Relaxed structures: In0.25Ga0.75N/GaN on In0.25Ga0.75N(0001)

Each layer is strained to the substrate's lattice, and an alloy is one quasirandom cell.

A superlattice of the two layers (Ga42In6N48), relaxed in r2SCAN:
96
Lattice="6.544 0 0 -3.272 5.6673 0 0 0 31.2977" pbc="T T T"
N 1.754 0.902 0.624
N 4.806 0.9 0.639
N 3.277 3.777 0.694
N 0.008 3.904 0.656
In 0.012 1.885 1.281
Ga 3.275 1.882 1.33
Ga 1.646 4.745 1.3
Ga -1.632 4.75 1.282
N -1.714 4.795 3.231
N 3.273 1.887 3.333
N 1.729 4.785 3.264
N 0.019 1.796 3.393
Ga 3.296 3.808 3.897
Ga 1.625 0.925 3.982
Ga 4.934 0.948 3.951
In -0.01 3.803 4.002
N 3.39 3.844 5.844
N 5.013 0.995 5.893
N 1.546 0.878 5.965
N -0.088 3.724 6.137
In 3.278 1.901 6.631
Ga -0.004 1.864 6.672
Ga -1.656 4.721 6.673
In 1.681 4.727 6.691
N -0.009 1.873 8.69
N -1.663 4.716 8.663
N 3.268 1.898 8.778
N 1.645 4.716 8.826
Ga 1.64 0.926 9.313
Ga -0.023 3.785 9.313
Ga 4.889 0.943 9.355
Ga 3.279 3.773 9.386
N 1.731 0.885 11.259
N 4.802 0.898 11.289
N 3.273 3.767 11.345
N -0.018 3.885 11.282
Ga -1.648 4.736 11.939
Ga 1.632 4.734 11.919
In 0.001 1.873 11.952
Ga 3.263 1.872 11.959
N -1.739 4.782 13.896
N 1.726 4.779 13.883
N 3.263 1.882 13.956
N -0.005 1.777 14.07
Ga 1.634 0.927 14.62
Ga 4.897 0.926 14.608
In -0.005 3.805 14.617
Ga 3.264 3.787 14.563
N 1.639 0.928 16.587
N 4.893 0.927 16.58
N 3.266 3.775 16.554
N -0.006 3.775 16.743
Ga -0.007 1.863 17.211
Ga 3.268 1.886 17.191
Ga -1.657 4.718 17.232
Ga 1.646 4.719 17.232
N -0.004 1.871 19.171
N 3.269 1.888 19.159
N -1.652 4.722 19.184
N 1.645 4.722 19.185
Ga 1.634 0.942 19.777
Ga 4.903 0.942 19.779
Ga -0.003 3.771 19.753
Ga 3.268 3.771 19.788
N 1.636 0.945 21.733
N 4.904 0.944 21.734
N -0.002 3.775 21.719
N 3.27 3.774 21.742
Ga -0.001 1.89 22.33
Ga 3.27 1.886 22.34
Ga -1.634 4.721 22.331
Ga 1.631 4.721 22.331
N 0 1.891 24.288
N 3.272 1.888 24.295
N -1.633 4.724 24.289
N 1.634 4.724 24.288
Ga 1.634 0.946 24.893
Ga 4.911 0.946 24.892
Ga 0 3.778 24.893
Ga 3.272 3.781 24.884
N 4.913 0.949 26.849
N 3.274 3.784 26.836
N 1.635 0.949 26.851
N 0.002 3.781 26.851
Ga 3.275 1.899 27.435
Ga -1.638 4.724 27.444
Ga 1.642 4.725 27.444
Ga 0.002 1.894 27.462
N 0.004 1.898 29.432
N 3.279 1.906 29.383
N -1.639 4.724 29.397
N 1.649 4.726 29.397
Ga 1.666 0.944 29.986
Ga 4.889 0.943 29.995
Ga 0.007 3.81 30.004
Ga 3.276 3.78 30.02

A superlattice of the two layers (Ga41In7N48), relaxed in r2SCAN:
96
Lattice="6.544 0 0 -3.272 5.6673 0 0 0 31.2977" pbc="T T T"
N 0.017 1.787 0.619
N -1.714 4.79 0.618
N 3.271 1.888 0.712
N 1.729 4.778 0.652
Ga 1.61 0.933 1.311
Ga 4.945 0.954 1.277
In -0.01 3.772 1.331
Ga 3.297 3.806 1.27
N 5.029 1.013 3.216
N 3.39 3.848 3.202
N 1.539 0.892 3.293
N -0.086 3.728 3.465
Ga 0 1.876 4.018
In 3.282 1.899 3.957
Ga -1.652 4.731 4
In 1.678 4.742 4.012
N -0.004 1.881 6.023
N -1.657 4.726 5.985
N 3.275 1.905 6.099
N 1.651 4.726 6.144
Ga 1.649 0.935 6.631
Ga -0.015 3.797 6.629
Ga 4.892 0.949 6.68
Ga 3.284 3.781 6.703
N 1.741 0.892 8.568
N 4.806 0.904 8.611
N -0.009 3.896 8.589
N 3.278 3.773 8.662
In 0.013 1.886 9.241
Ga -1.637 4.745 9.241
Ga 1.635 4.739 9.239
Ga 3.265 1.877 9.279
N -1.72 4.791 11.183
N 1.722 4.778 11.204
N 0.015 1.792 11.347
N 3.263 1.882 11.275
Ga 3.288 3.801 11.842
Ga 1.622 0.921 11.928
Ga 4.924 0.942 11.887
In -0.015 3.802 11.947
N 5.001 0.99 13.825
N 3.381 3.836 13.79
N 1.545 0.873 13.903
N -0.096 3.721 14.075
Ga -0.01 1.857 14.589
In 3.272 1.892 14.581
Ga -1.661 4.718 14.609
In 1.67 4.725 14.626
N -0.012 1.864 16.585
N -1.662 4.715 16.597
N 3.265 1.883 16.73
N 1.635 4.715 16.761
Ga 1.614 0.929 17.245
Ga -0.026 3.756 17.227
Ga 4.911 0.944 17.285
Ga 3.275 3.773 17.294
N 1.622 0.934 19.203
N 4.908 0.944 19.229
N -0.017 3.765 19.192
N 3.274 3.773 19.236
Ga -0.004 1.885 19.816
Ga 3.263 1.88 19.807
Ga -1.638 4.717 19.817
Ga 1.624 4.714 19.798
N -0.001 1.887 21.764
N 3.266 1.884 21.76
N -1.636 4.721 21.765
N 1.629 4.717 21.754
Ga 1.633 0.941 22.361
Ga 4.905 0.94 22.352
Ga -0.002 3.775 22.36
Ga 3.268 3.776 22.352
N 1.635 0.943 24.311
N 4.909 0.942 24.305
N 0 3.778 24.31
N 3.271 3.779 24.305
Ga -0.001 1.889 24.906
Ga 3.273 1.889 24.899
Ga -1.636 4.721 24.906
Ga 1.636 4.722 24.907
N 3.276 1.892 26.847
N 0.001 1.892 26.859
N -1.633 4.722 26.86
N 1.638 4.724 26.86
Ga 1.645 0.949 27.444
Ga 4.905 0.948 27.453
Ga 0.004 3.781 27.463
Ga 3.274 3.774 27.454
N 1.651 0.954 29.389
N 4.905 0.952 29.404
N 0.007 3.782 29.424
N 3.276 3.771 29.405
Ga 0.011 1.875 29.984
Ga 3.273 1.889 30.033
Ga -1.642 4.74 29.986
Ga 1.655 4.734 30.006
